Relaxed point defects in SnGe2O6 (C2/c)

Each is one defect in a periodic cell, named by the atoms that it adds and removes. Nearby atoms may have rearranged, and its site needn't be the most stable one. Unless it was free, the lattice is the bulk crystal's, which may come from another functional.

O in place of one Sn atom (Ge16O49Sn7, charge +1, atomic moments summing to 0.9 μB), loosely relaxed in r2SCAN:
72
Lattice="-9.9923 0 0.1738 -1.7813 9.0602 5.3143 1.7813 9.0602 -5.3143" pbc="T T T"
O -4.584 8.86 -5.007
O -7.32 8.364 -4.368
Ge -1.621 8.185 -4.052
Ge -5.672 8.24 -3.753
O -8.459 10.688 -3.814
O 0.663 11.499 -3.72
O -5.224 6.585 -3.439
O 0.009 8.489 -3.432
O -2.698 9.043 -2.937
O -5.443 9.315 -2.377
O -0.479 4.23 -2.348
O -0.49 13.652 -2.317
O -3.203 5.124 -1.845
O -3.251 14.145 -1.844
O -8.278 9.855 -1.601
O -7.825 7.097 -1.494
Ge -1.461 5.316 -1.419
O -3.074 11.408 -1.372
Ge -7.499 5.408 -1.282
O -1.024 6.981 -1.289
Sn -9.466 8.232 -1.297
Ge -2.583 9.743 -1.333
Sn -4.541 3.54 -1.238
Ge -6.569 9.891 -1.151
Sn -4.606 12.64 -1.193
Ge -7.585 14.449 -1.162
Ge -1.592 14.36 -1.101
O -6.256 11.602 -0.963
O -1.218 16.044 -0.948
O -6.145 2.441 -0.835
O -0.894 9.639 -0.725
O -5.847 5.16 -0.601
O -5.885 14.265 -0.596
O -3.566 8.698 -0.305
O -8.649 4.762 -0.093
O -8.679 13.702 -0.026
O -1.344 4.689 0.245
O -6.261 8.989 0.321
O -1.4 13.356 0.302
O -4.102 3.916 0.824
O -9.077 8.379 0.828
O -4.192 12.877 0.829
O -8.912 2.149 1.16
O -8.884 11.093 1.245
O -3.806 15.545 1.183
Ge -2.662 4.86 1.339
O -3.694 6.4 1.269
Ge -3.335 8.209 1.341
Ge -8.519 3.946 1.423
Sn -5.549 5.364 1.443
Ge -2.519 12.559 1.4
Ge -8.482 12.769 1.436
Sn -5.469 14.481 1.448
Ge -7.395 8.307 1.465
Sn -10.416 9.857 1.498
O -2.162 10.856 1.474
O -7.024 6.609 1.705
O -6.841 3.851 2.042
O -1.678 8.241 1.962
O -6.794 12.925 2.06
O -4.573 8.776 2.419
O -9.595 4.566 2.612
O -9.546 13.492 2.622
O -7.229 9.201 2.955
O -10.012 9.703 3.551
O -4.786 11.433 3.69
O -9.777 7.049 3.914
Ge -4.348 9.753 3.891
Sn -1.388 8.186 4.135
Ge -8.327 9.827 4.167
O -2.645 9.754 4.337
O -5.44 9.043 5.073

One Ge vacancy (Ge15O48Sn8, charge -2), loosely relaxed in r2SCAN:
71
Lattice="-9.9923 0 0.1738 -1.7813 9.0602 5.3143 1.7813 9.0602 -5.3143" pbc="T T T"
O -7.238 8.745 -4.518
Ge -1.614 8.214 -3.972
O -0.297 11.209 -3.844
O -5.193 6.466 -3.66
Sn -8.632 10.12 -3.718
Ge -5.755 8.139 -3.61
O 0.083 8.462 -3.37
O -7.342 11.73 -3.258
O -2.698 9.116 -2.926
O -8.074 12.934 -2.854
O -5.406 9.468 -2.458
O -7.027 7.446 -2.355
O -0.472 13.688 -2.354
O -0.54 4.408 -2.346
O -3.279 5.164 -1.934
O -3.249 14.189 -1.71
Ge -7.228 5.869 -1.617
O -8.255 9.673 -1.643
O -2.947 2.537 -1.405
Ge -1.595 5.389 -1.351
O -1.292 7.107 -1.409
Ge -7.66 14.06 -1.43
Ge -2.551 9.738 -1.3
O -2.929 11.43 -1.255
Sn -4.615 12.5 -1.338
Sn -4.598 3.634 -1.206
Ge -1.577 14.391 -1.177
Sn -9.516 8.061 -1.134
Ge -6.514 9.743 -1.102
O -1.131 16.07 -0.91
O -6.082 2.357 -0.834
O -8.668 6.301 -0.701
O -0.867 9.624 -0.673
O -5.982 14.038 -0.736
O -5.888 5.222 -0.588
O -6.076 11.341 -0.575
O -3.617 8.805 -0.253
O -8.664 13.606 -0.056
O -6.407 8.584 0.23
O -1.403 4.838 0.298
O -1.334 13.517 0.333
O -6.424 17.717 0.32
O -4.083 3.958 0.783
O -4.145 12.888 0.756
O -9.148 8.39 0.937
O -3.814 15.592 1.13
O -8.905 11.096 1.282
Sn -5.429 14.403 1.294
Ge -2.385 3.87 1.383
O -4.006 6.56 1.434
Ge -3.513 8.217 1.396
Sn -0.46 9.9 1.363
Ge -2.476 12.714 1.392
Ge -8.455 12.758 1.449
Sn -5.582 5.303 1.541
Ge -7.478 8.144 1.568
O -2.064 11.035 1.616
O -7.119 6.503 1.953
O -1.804 8.359 1.988
O -6.761 12.855 2.049
O -6.655 3.724 2.053
O -4.485 9.238 2.428
O -9.429 13.551 2.677
O -7.226 9.194 2.945
O -9.904 6.684 3.633
O -9.947 9.574 3.552
Ge -4.294 9.919 4.037
Sn -11.28 8.085 4.188
Ge -8.261 9.736 4.265
O -2.61 9.765 4.631
O -5.364 9.018 5.101

One Ge vacancy (Ge15O48Sn8), loosely relaxed in r2SCAN:
71
Lattice="-9.9923 0 0.1738 -1.7813 9.0602 5.3143 1.7813 9.0602 -5.3143" pbc="T T T"
O -4.527 9.062 -5.065
O -7.321 8.482 -4.504
Ge -1.652 8.358 -4.007
Ge -5.64 8.38 -3.926
Sn -8.633 10.044 -3.831
O -0.183 11.243 -3.809
O 0.05 8.494 -3.403
O -2.694 9.298 -2.959
O -0.582 4.644 -2.356
O -5.407 8.916 -2.31
O -0.427 13.622 -2.294
O -3.33 5.313 -1.787
O -8.119 9.571 -1.812
O -3.227 14.31 -1.677
O -2.952 2.62 -1.408
Ge -2.51 9.9 -1.327
Sn -4.559 12.621 -1.256
Ge -1.614 5.479 -1.221
O -1.279 7.187 -1.231
Sn -9.533 8.132 -1.176
O -2.843 11.597 -1.239
Ge -1.527 14.425 -1.187
O -6.186 2.529 -1.109
Sn -4.597 3.707 -1.129
O -8.223 6.67 -1.113
Ge -6.446 9.729 -1.12
Ge -7.761 4.988 -1.005
O -1.14 16.123 -1.036
O -0.804 9.76 -0.761
O -6.035 11.364 -0.764
O -6.037 5.102 -0.473
O -5.834 14.227 -0.53
Ge -7.483 14.862 -0.469
O -8.981 3.844 -0.257
O -3.607 9.004 -0.291
O -8.572 13.579 -0.043
O -6.346 8.663 0.261
O -1.425 4.907 0.41
O -1.288 13.658 0.372
O -4.094 3.947 0.85
O -4.092 12.929 0.843
O -9.16 8.412 0.871
O -8.958 3.501 1.146
O -8.72 2.086 1.228
O -8.795 11.076 1.235
O -7.069 15.665 1.208
O -3.877 15.739 1.237
O -4.015 6.619 1.289
Ge -3.536 8.284 1.301
Sn -0.449 9.98 1.273
Ge -2.402 3.867 1.431
Ge -2.392 12.825 1.437
Ge -7.489 8.148 1.495
Ge -8.464 12.75 1.524
Sn -5.32 14.432 1.481
Sn -5.568 5.378 1.594
O -1.984 11.155 1.67
O -7.202 6.49 1.863
O -1.813 8.433 1.879
O -6.602 3.779 2.139
O -6.784 13.051 2.127
O -4.489 9.306 2.358
O -9.589 13.485 2.639
O -7.232 9.168 2.898
O -10.015 9.71 3.483
O -9.822 6.999 3.756
Sn -1.397 8.236 3.897
Ge -8.317 9.906 4.043
Ge -4.326 9.986 3.955
O -2.639 9.795 4.566
O -5.365 9.079 5.037

One Ge vacancy (Ge15O48Sn8, charge +2, atomic moments summing to 1.7 μB), loosely relaxed in r2SCAN:
71
Lattice="-9.9923 0 0.1738 -1.7813 9.0602 5.3143 1.7813 9.0602 -5.3143" pbc="T T T"
O -4.644 9.457 -4.824
O -7.307 8.646 -4.445
Ge -1.697 8.317 -3.977
Sn 1.242 9.98 -3.921
Ge -5.629 8.422 -3.84
O -0.274 11.179 -3.572
O -0.014 8.429 -3.323
O -2.818 8.861 -2.742
O -0.461 4.814 -2.442
O -5.502 8.755 -2.154
O -3.26 5.267 -1.843
O -8.156 9.593 -1.772
O -3.2 14.275 -1.831
O -2.908 11.557 -1.654
Sn 0.392 8.121 -1.276
Ge -2.568 9.879 -1.335
Sn -4.536 3.661 -1.24
Ge -7.666 5.073 -1.179
Ge -1.571 5.4 -1.205
Sn -4.525 12.638 -1.212
Ge -1.51 14.443 -1.222
O -8.207 6.708 -1.105
O -1.272 7.091 -0.974
Ge -6.487 9.725 -1.035
O -6.051 11.4 -0.921
O -1.12 16.111 -0.869
O -0.881 9.739 -0.715
O -5.981 5.06 -0.575
O -5.81 14.226 -0.604
Ge -7.463 14.885 -0.507
O -8.647 3.671 -0.332
O -3.703 9.389 -0.081
O -8.56 13.606 -0.095
O -3.667 0.305 -0.049
O -1.309 4.426 0.22
O -1.288 13.417 0.178
O -6.403 8.84 0.464
O -4.088 3.933 0.783
O -4.035 12.927 0.809
O -9.189 8.385 0.923
O -3.928 6.675 1.01
O -3.822 15.7 1.026
O -8.738 3.823 1.051
O -6.99 15.749 1.118
O -8.778 11.041 1.168
Ge -3.538 8.345 1.314
Sn -0.458 9.996 1.314
Ge -2.41 3.805 1.442
Sn -5.427 5.462 1.446
Ge -8.416 12.714 1.431
Sn -5.28 14.454 1.434
Ge -2.336 12.844 1.454
Ge -7.54 8.066 1.566
O -9.227 2.78 1.683
O -7.178 6.359 1.682
O -1.983 11.176 1.758
O -1.841 8.476 1.931
O -6.507 3.686 2.011
O -6.754 13.099 2.032
O -9.57 13.478 2.528
O -4.566 8.91 2.62
O -2.191 4.829 2.834
O -7.35 8.735 3.175
O -10.031 9.74 3.531
O -4.699 11.63 3.724
O -9.836 7.054 3.776
Sn -1.423 8.262 3.944
O -7.868 11.519 3.927
Ge -4.367 9.946 4.006
Ge -8.322 9.858 4.094
O -2.68 9.812 4.661

One Ge vacancy (Ge15O48Sn8, charge -1, atomic moments summing to 0.9 μB), loosely relaxed in r2SCAN:
71
Lattice="-9.9923 0 0.1738 -1.7813 9.0602 5.3143 1.7813 9.0602 -5.3143" pbc="T T T"
O -4.618 8.788 -5.043
O -7.464 8.028 -4.543
Ge -1.751 8.325 -3.943
O -0.112 11.05 -3.914
Ge -5.798 8.298 -3.798
Sn -8.605 9.735 -3.818
O -6.668 10.19 -3.531
O -0.063 8.352 -3.317
O -2.767 9.285 -2.882
O -0.521 4.734 -2.405
O -0.333 13.448 -2.434
O -5.529 8.529 -2.064
O -3.352 5.184 -1.874
O -3.102 14.259 -1.797
O -8.35 9.608 -1.725
Ge -6.548 9.88 -1.463
Ge -7.456 14.34 -1.484
Ge -1.679 5.434 -1.278
Ge -2.564 9.926 -1.27
O -2.85 11.636 -1.322
Sn -4.525 12.699 -1.333
Ge -1.399 14.26 -1.281
Sn -4.614 3.604 -1.232
O -8.192 6.847 -1.214
Sn 0.351 8.178 -1.215
O -6.129 11.562 -1.133
Ge -7.687 5.225 -0.959
O -1.337 7.127 -1.026
O -6.192 2.483 -0.806
O -0.893 9.766 -0.651
O -5.838 14.258 -0.743
O -5.962 5.149 -0.527
O -8.556 13.669 -0.243
O -3.662 9.182 -0.144
O -1.358 4.545 0.197
O -6.443 9.314 0.254
O -1.236 13.553 0.326
O -4.076 3.875 0.771
O -8.782 5.276 0.826
O -4.136 13.04 0.768
O -9.121 8.511 0.959
O -3.796 6.566 1.061
O -8.967 11.28 1.184
Ge -2.383 3.652 1.3
Ge -3.455 8.255 1.319
O -3.965 15.708 1.299
Ge -7.355 8.461 1.438
Sn -0.464 10.057 1.385
Ge -8.544 12.947 1.404
Ge -2.458 12.872 1.415
Sn -5.549 14.524 1.366
Sn -5.415 5.483 1.495
O -7.181 15.59 1.468
O -2.067 11.199 1.719
O -6.839 6.836 1.785
O -8.819 4.429 1.909
O -1.762 8.473 1.901
O -6.595 3.955 2.03
O -6.849 12.961 2.032
O -4.529 8.963 2.504
O -9.579 13.448 2.79
O -7.227 9.397 2.926
O -9.774 6.863 3.421
O -10.001 9.682 3.586
O -4.757 11.54 3.809
O -2.854 6.903 4.038
Ge -4.316 9.859 3.993
Sn -11.269 8.053 4.058
Ge -8.303 9.86 4.214
O -2.618 9.63 4.574
O -5.423 9.092 5.121

One Ge vacancy (Ge15O48Sn8, charge +1, atomic moments summing to 0.9 μB), loosely relaxed in r2SCAN:
71
Lattice="-9.9923 0 0.1738 -1.7813 9.0602 5.3143 1.7813 9.0602 -5.3143" pbc="T T T"
O -4.618 9.328 -4.866
O -7.348 8.542 -4.439
Ge -1.703 8.352 -3.976
Ge -5.664 8.387 -3.855
Sn 1.285 10.007 -3.928
O -0.178 11.26 -3.587
O -0.016 8.476 -3.337
O -2.814 8.967 -2.77
O -0.485 4.749 -2.438
O -0.404 13.886 -2.433
O -5.514 8.76 -2.18
O -3.264 5.289 -1.846
O -8.161 9.588 -1.765
O -3.219 14.306 -1.775
O -2.867 11.592 -1.482
O -6.091 2.483 -1.305
Sn 0.394 8.146 -1.291
Ge -2.567 9.895 -1.304
Sn -4.56 12.641 -1.323
Sn -4.534 3.687 -1.207
Ge -1.568 5.418 -1.229
Ge -1.535 14.46 -1.209
Ge -7.658 5.093 -1.123
O -8.227 6.721 -1.102
O -1.284 7.123 -1.064
Ge -6.487 9.735 -1.059
O -6.066 11.403 -0.908
O -1.175 16.148 -0.912
O -0.873 9.749 -0.708
O -5.962 5.101 -0.564
O -5.824 14.239 -0.597
Ge -7.475 14.871 -0.488
O -8.62 3.679 -0.354
O -3.659 0.317 -0.068
O -3.705 9.264 -0.122
O -8.558 13.577 -0.078
O -1.272 13.509 0.238
O -1.278 4.561 0.263
O -6.401 8.859 0.441
O -4.056 3.952 0.788
O -4.061 12.931 0.773
O -9.202 8.408 0.917
O -8.743 3.505 1.045
O -3.996 6.639 1.127
O -3.843 15.732 1.064
O -8.797 11.057 1.237
O -7.026 15.707 1.152
O -8.762 2.172 1.271
Ge -3.565 8.307 1.334
Sn -0.473 9.989 1.323
Ge -2.388 3.868 1.439
Ge -2.376 12.835 1.414
Sn -5.283 14.443 1.421
Sn -5.52 5.398 1.504
Ge -8.421 12.729 1.473
Ge -7.543 8.114 1.552
O -7.219 6.419 1.676
O -2.012 11.165 1.712
O -1.856 8.458 1.935
O -6.599 3.774 2.027
O -6.744 13.075 2.055
O -4.577 9.027 2.572
O -9.54 13.547 2.558
O -7.341 8.828 3.136
O -10.045 9.737 3.539
O -9.853 7.037 3.793
O -4.675 11.675 3.77
Sn -1.431 8.254 3.95
Ge -4.352 9.981 4.006
Ge -8.337 9.882 4.104
O -2.67 9.819 4.65

One Ge vacancy (Ge15O48Sn8, charge -3, atomic moments summing to 0.8 μB), loosely relaxed in r2SCAN:
71
Lattice="-9.9923 0 0.1738 -1.7813 9.0602 5.3143 1.7813 9.0602 -5.3143" pbc="T T T"
O -4.557 8.951 -4.927
O -7.46 8.144 -4.498
Ge -1.744 8.465 -3.973
Ge -5.777 8.34 -3.776
Sn -8.49 9.93 -3.771
O -0.033 8.548 -3.391
O -6.539 10.195 -3.39
O -2.717 9.435 -2.875
O -8.235 13.04 -2.729
O -0.567 4.6 -2.311
O -0.628 13.699 -2.238
O -5.512 8.373 -2.021
O -3.31 5.328 -1.944
O -3.39 14.428 -1.816
O -8.28 9.612 -1.673
Sn -4.66 12.712 -1.456
O -1.36 7.253 -1.379
Ge -6.46 9.73 -1.359
Ge -7.85 14.073 -1.364
Ge -1.666 5.53 -1.302
O -8.263 6.724 -1.312
Sn 0.393 8.166 -1.323
Ge -2.513 10.073 -1.255
O -2.873 11.772 -1.264
Sn -4.411 3.674 -1.167
Ge -1.731 14.564 -1.209
O -5.877 2.313 -1.149
Ge -7.627 5.121 -1.025
O -5.937 11.329 -0.896
O -6.109 14.078 -0.785
O -5.855 5.11 -0.678
O -0.836 9.826 -0.667
O -3.61 9.219 -0.193
O -8.749 13.471 0.029
O -8.412 4.08 0.188
O -1.264 5.134 0.348
O -6.462 9.086 0.342
O -1.494 13.96 0.415
O -3.796 4.07 0.747
O -4.184 13.113 0.729
O -9.211 8.352 0.898
O -4.028 15.877 1.095
O -3.97 6.757 1.197
O -1.723 2.243 1.287
Sn -5.557 14.569 1.273
Sn -5.37 5.332 1.371
O -7.06 6.454 1.367
Ge -7.467 8.14 1.389
Ge -3.537 8.415 1.356
O -8.742 11.01 1.408
Ge -2.517 12.934 1.401
O -7.176 15.642 1.359
O -1.966 11.281 1.546
Ge -1.727 3.985 1.602
Sn -10.424 10 1.554
Ge -8.417 12.726 1.569
O -6.546 3.786 1.882
O -1.813 8.534 1.937
O -6.721 12.962 2.072
O -4.494 9.328 2.49
O -9.571 13.368 2.72
O -7.303 8.676 3.057
O -9.997 6.704 3.64
O -9.932 9.605 3.576
O -4.498 11.752 3.771
Sn -1.332 8.076 3.944
O -3.111 7.203 4.1
Ge -8.193 9.726 4.136
Ge -4.169 10.066 4.051
O -2.48 9.795 4.593
O -5.359 9.36 5.138

One Ge vacancy (Ge15O48Sn8, charge -4), loosely relaxed in r2SCAN:
71
Lattice="-9.9923 0 0.1738 -1.7813 9.0602 5.3143 1.7813 9.0602 -5.3143" pbc="T T T"
O -4.569 9.012 -4.946
O -7.365 8.134 -4.515
Ge -1.695 8.375 -3.947
Sn -8.506 9.827 -3.801
O -5.258 6.719 -3.698
Ge -5.723 8.465 -3.7
O 0.023 8.488 -3.425
O -6.61 10.263 -3.445
O -2.676 9.38 -2.896
O -7.941 13.256 -2.69
O -0.634 4.178 -2.243
O -0.647 13.194 -2.22
O -5.313 8.79 -1.994
O -3.129 5.23 -1.878
O -7.668 7.321 -1.798
O -3.281 14.231 -1.765
O -8.388 9.778 -1.659
O -1.301 7.183 -1.584
O -6.033 2.395 -1.266
Ge -7.662 5.621 -1.299
Ge -6.577 9.885 -1.344
Sn -4.66 12.676 -1.308
Ge -7.63 14.233 -1.251
Sn -4.461 3.678 -1.203
Ge -1.336 5.444 -1.243
Sn -9.478 8.024 -1.155
Ge -2.572 9.837 -1.21
Ge -1.602 14.269 -1.214
O -1.101 15.936 -1.21
O -3.036 11.506 -1.08
O -6.199 11.525 -0.854
O -6.067 5.123 -0.662
O -0.866 9.675 -0.676
O -5.962 14.228 -0.624
O -9.282 5.829 -0.549
O -3.527 8.809 -0.179
O -8.701 13.708 0.048
O -6.467 9.222 0.35
O -1.478 13.633 0.426
O -1.608 5.181 0.479
O -4.18 3.83 0.719
O -4.232 13.017 0.803
O -9.125 8.386 0.886
O -3.939 15.801 1.013
O -1.423 2.369 1.098
O -3.988 6.488 1.328
O -8.903 11.159 1.293
Sn -5.522 5.18 1.396
O -7.039 6.535 1.389
Ge -3.462 8.113 1.412
Ge -7.387 8.225 1.419
Ge -2.584 12.681 1.415
Sn -5.482 14.602 1.446
Sn -10.432 9.918 1.498
O -2.092 11.009 1.573
Ge -8.497 12.832 1.563
Ge -1.345 3.994 1.73
O -1.741 8.333 1.945
O -6.783 3.818 2.09
O -6.794 13.051 2.087
O -4.477 9.012 2.515
O -9.648 13.518 2.69
O -7.264 8.785 3.075
O -9.959 9.623 3.531
O -9.791 6.822 3.645
O -4.697 11.555 3.596
Ge -4.235 9.939 3.985
Sn -11.271 8.031 4.126
Ge -8.24 9.788 4.128
O -2.551 9.631 4.56
O -5.341 9.315 5.191

Sn in place of one Ge atom (Ge15O48Sn9), loosely relaxed in r2SCAN:
72
Lattice="-9.9923 0 0.1738 -1.7813 9.0602 5.3143 1.7813 9.0602 -5.3143" pbc="T T T"
O -7.322 8.358 -4.509
Sn 1.319 9.907 -4.078
Ge -1.679 8.232 -4.035
Ge -5.645 8.255 -3.835
O -0.292 11.047 -3.791
O -5.201 6.643 -3.356
O 0.016 8.383 -3.439
O -2.735 9.146 -2.979
O -5.486 9.428 -2.543
O -7.833 13.205 -2.378
O -0.504 4.306 -2.252
O -0.509 13.475 -2.256
O -3.21 5.123 -1.757
O -7.861 7.116 -1.78
O -8.228 9.75 -1.85
O -3.25 14.239 -1.767
Ge -2.558 9.861 -1.388
O -2.977 11.549 -1.431
Ge -7.496 5.484 -1.309
Sn -4.584 3.601 -1.153
Ge -1.5 5.263 -1.181
Sn -9.502 8.138 -1.235
Ge -6.541 9.873 -1.209
Sn -4.598 12.693 -1.193
Ge -1.557 14.376 -1.177
O -1.086 6.953 -1.138
Ge -7.608 14.402 -1.139
O -1.142 16.062 -1.15
O -0.862 9.663 -0.794
O -6.121 11.495 -0.76
O -6.144 2.427 -0.739
O -5.881 5.197 -0.552
O -5.915 14.252 -0.52
O -3.607 8.921 -0.344
O -8.696 5.219 -0.05
O -6.344 8.76 0.132
O -6.371 17.761 0.14
O -8.663 14.012 0.208
O -1.277 4.492 0.406
O -1.39 13.661 0.413
O -9.063 8.428 0.804
O -8.945 1.997 0.891
O -4.119 3.902 0.863
O -4.162 12.934 0.857
O -8.894 11.188 1.026
O -3.817 6.552 1.235
Sn -0.419 9.958 1.238
Sn -8.619 3.843 1.302
Ge -3.432 8.25 1.26
O -3.843 15.595 1.265
O -2.063 11.049 1.447
Ge -2.474 12.741 1.44
Ge -2.444 3.685 1.479
Sn -5.447 5.458 1.504
Ge -7.38 8.307 1.473
Ge -8.486 12.813 1.469
Sn -5.464 14.486 1.52
O -6.982 6.67 1.888
O -1.739 8.407 1.862
O -6.765 3.944 2.097
O -6.798 12.942 2.125
O -4.522 9.133 2.313
O -7.238 9.428 2.812
O -9.517 13.295 2.804
O -9.984 9.7 3.457
O -9.763 6.96 3.67
Sn -1.318 8.139 3.901
Ge -4.369 9.812 3.919
O -4.777 11.502 3.909
Ge -8.314 9.848 4.141
O -2.675 9.652 4.511
O -5.413 8.887 4.981

Sn in place of one Ge atom (Ge15O48Sn9, charge +2), loosely relaxed in r2SCAN:
72
Lattice="-9.9923 0 0.1738 -1.7813 9.0602 5.3143 1.7813 9.0602 -5.3143" pbc="T T T"
O -7.315 8.362 -4.514
Sn 1.268 9.802 -4.059
Ge -1.666 8.131 -3.932
Ge -5.656 8.254 -3.787
O -0.347 10.973 -3.848
O -2.007 6.428 -3.635
O -5.287 6.586 -3.391
O 0.024 8.306 -3.351
O -2.749 9.09 -2.95
O -5.512 9.464 -2.53
O -0.415 13.418 -2.352
O -0.501 4.281 -2.144
O -7.735 7.302 -1.8
O -8.267 9.839 -1.84
O -3.204 14.133 -1.841
O -3.289 5.056 -1.687
Ge -7.368 5.638 -1.47
O -2.961 11.521 -1.509
Ge -2.548 9.827 -1.372
Ge -1.593 5.391 -1.29
O -3.121 2.307 -1.235
Ge -6.574 9.958 -1.211
Ge -1.492 14.272 -1.24
Ge -7.309 14.483 -1.216
Sn -4.687 3.514 -1.129
Sn -9.453 8.166 -1.15
Sn -4.527 12.651 -1.082
O -1.096 15.954 -1.15
O -1.075 7.003 -0.968
O -0.856 9.671 -0.759
O -6.182 11.604 -0.776
O -6.327 2.467 -0.709
O -5.883 5.204 -0.56
O -5.715 14.359 -0.455
O -3.636 9.005 -0.28
O -8.632 5.442 -0.223
O -8.477 13.693 -0.172
O -6.347 8.894 0.161
O -6.386 17.738 0.175
O -1.343 4.455 0.348
O -1.35 13.573 0.368
Sn -9.353 3.899 0.598
O -4.253 3.866 0.902
O -9.033 8.445 0.867
O -4.111 12.913 0.939
O -9.08 2.064 0.978
O -8.888 11.148 1.115
O -3.803 6.538 1.182
Ge -3.447 8.246 1.282
Sn -0.434 9.933 1.282
Ge -8.437 12.794 1.347
Ge -2.581 3.579 1.446
Sn -5.491 5.554 1.493
Ge -7.334 8.432 1.527
Ge -2.408 12.738 1.496
O -2.045 11.047 1.555
Sn -5.483 14.451 1.603
O -1.757 8.385 1.883
O -6.921 6.803 1.969
O -6.796 12.902 2.12
O -7.18 4.125 2.306
O -4.577 9.047 2.365
O -8.558 4.579 2.468
O -9.467 13.524 2.586
O -7.218 9.504 2.912
O -10.025 9.658 3.506
O -9.76 6.904 3.555
Sn -1.327 8.082 3.901
Ge -4.456 9.679 3.992
Ge -8.372 9.847 4.2
O -2.733 9.568 4.544
O -5.385 8.585 5.02

Sn in place of one Ge atom (Ge15O48Sn9, charge +1, atomic moments summing to 0.9 μB), loosely relaxed in r2SCAN:
72
Lattice="-9.9923 0 0.1738 -1.7813 9.0602 5.3143 1.7813 9.0602 -5.3143" pbc="T T T"
O -7.321 8.361 -4.516
Sn 1.305 9.897 -4.09
Ge -1.678 8.219 -4.039
Ge -5.648 8.257 -3.842
O -0.303 11.032 -3.786
O -5.211 6.637 -3.377
O 0.018 8.367 -3.441
O -2.744 9.126 -2.985
O -5.485 9.437 -2.551
O -7.824 13.206 -2.367
O -0.483 13.475 -2.261
O -0.497 4.292 -2.25
O -8.247 9.761 -1.859
O -7.829 7.149 -1.751
O -3.231 14.241 -1.774
O -3.198 5.114 -1.748
Ge -2.562 9.85 -1.398
O -2.986 11.54 -1.441
Ge -7.473 5.504 -1.302
Ge -1.486 5.253 -1.173
Sn -9.511 8.141 -1.234
Ge -6.566 9.879 -1.237
Sn -4.58 12.711 -1.201
Ge -1.537 14.366 -1.174
Sn -4.576 3.598 -1.149
O -1.08 6.944 -1.124
Ge -7.588 14.411 -1.114
O -1.126 16.052 -1.143
O -0.866 9.663 -0.799
O -6.166 11.531 -0.817
O -6.164 2.445 -0.747
O -5.865 5.203 -0.551
O -5.901 14.256 -0.515
O -3.615 8.923 -0.348
O -8.688 5.246 -0.049
O -6.335 8.804 0.132
O -6.373 17.762 0.129
O -8.67 14.01 0.207
O -1.245 4.461 0.409
O -1.384 13.637 0.41
O -9.054 8.441 0.799
O -8.943 1.992 0.915
O -4.111 3.894 0.866
O -4.166 12.92 0.853
O -8.883 11.189 1.047
O -3.797 6.541 1.225
Ge -3.422 8.241 1.249
Sn -0.422 9.96 1.232
Sn -8.624 3.848 1.279
O -3.829 15.579 1.275
O -2.074 11.035 1.443
Ge -2.476 12.728 1.442
Ge -2.437 3.672 1.478
Sn -5.432 5.461 1.5
Ge -7.378 8.328 1.474
Ge -8.483 12.819 1.48
Sn -5.453 14.481 1.533
O -6.971 6.686 1.865
O -1.731 8.399 1.856
O -6.779 3.966 2.098
O -6.796 12.947 2.129
O -4.53 9.094 2.313
O -7.227 9.444 2.816
O -9.519 13.321 2.807
O -9.987 9.7 3.452
O -9.74 6.967 3.675
Sn -1.321 8.147 3.893
Ge -4.377 9.795 3.91
O -4.78 11.488 3.898
Ge -8.323 9.861 4.134
O -2.68 9.651 4.503
O -5.42 8.875 4.978
